Relaxed structures from a DFT study of gaseous Al(GeH3)Cl2; name: dichloro(germyl)aluminium

They can include metastable forms and fragments. An ion may have rearranged or come apart. Learned potentials proposed many of the starting structures.

The neutral form of Al(GeH3)Cl2 (1 Al, 2 Cl, 1 Ge and 3 H atoms, singlet), relaxed in ωB97X-D3(BJ):
7
pbc="F F F"
Al -0.505 0.459 1.121
Ge 0.431 -0.411 -0.952
H -0.67 -1.006 -1.839
H 1.105 0.724 -1.735
H 1.483 -1.493 -0.68
Cl -2.366 1.4 1.151
Cl 0.521 0.326 2.933

The cation of Al(GeH3)Cl2 (1 Al, 2 Cl, 1 Ge and 3 H atoms, charge +1, doublet), relaxed in ωB97X-D3(BJ):
7
pbc="F F F"
Al -0.367 0.491 1.362
Ge 0.299 -0.453 -1.139
H -1.087 -0.758 -1.685
H 0.934 0.877 -1.529
H 1.225 -1.61 -0.808
Cl -2.047 1.601 1.127
Cl 1.043 -0.147 2.671

The anion of Al(GeH3)Cl2 (1 Al, 2 Cl, 1 Ge and 3 H atoms, charge -1, doublet), relaxed in ωB97X-D3(BJ):
7
pbc="F F F"
Al -0.797 -0.074 1.334
Ge 0.351 -0.437 -0.846
H -0.582 -0.94 -1.986
H 1.073 0.785 -1.491
H 1.463 -1.525 -0.805
Cl -2.234 1.565 1.032
Cl 0.725 0.626 2.762

The neutral form of Al(GeH3)Cl (1 Al, 1 Cl, 1 Ge and 3 H atoms, doublet), relaxed in ωB97X-D3(BJ):
6
pbc="F F F"
Al 0.641 0.037 1.708
Ge -0.268 0.437 -0.574
H -0.556 1.924 -0.829
H 0.737 -0.045 -1.632
H -1.579 -0.344 -0.762
Cl 1.025 -2.009 2.089

The cation of Al(GeH3)Cl (1 Al, 1 Cl, 1 Ge and 3 H atoms, charge +1, singlet), relaxed in ωB97X-D3(BJ):
6
pbc="F F F"
Al 0.497 -0.949 1.034
Ge -0.332 0.631 -0.689
H -0.284 1.972 0.027
H 0.674 0.466 -1.818
H -1.729 0.111 -0.989
Cl 1.174 -2.232 2.436

The anion of Al(GeH3)Cl (1 Al, 1 Cl, 1 Ge and 3 H atoms, charge -1, singlet), relaxed in ωB97X-D3(BJ):
6
pbc="F F F"
Al 1.094 -1.697 -0.633
Ge -0.409 0.407 -0.3
H -1.545 0.282 0.772
H 0.318 1.716 0.164
H -1.224 0.939 -1.535
Cl 1.766 -1.647 1.533
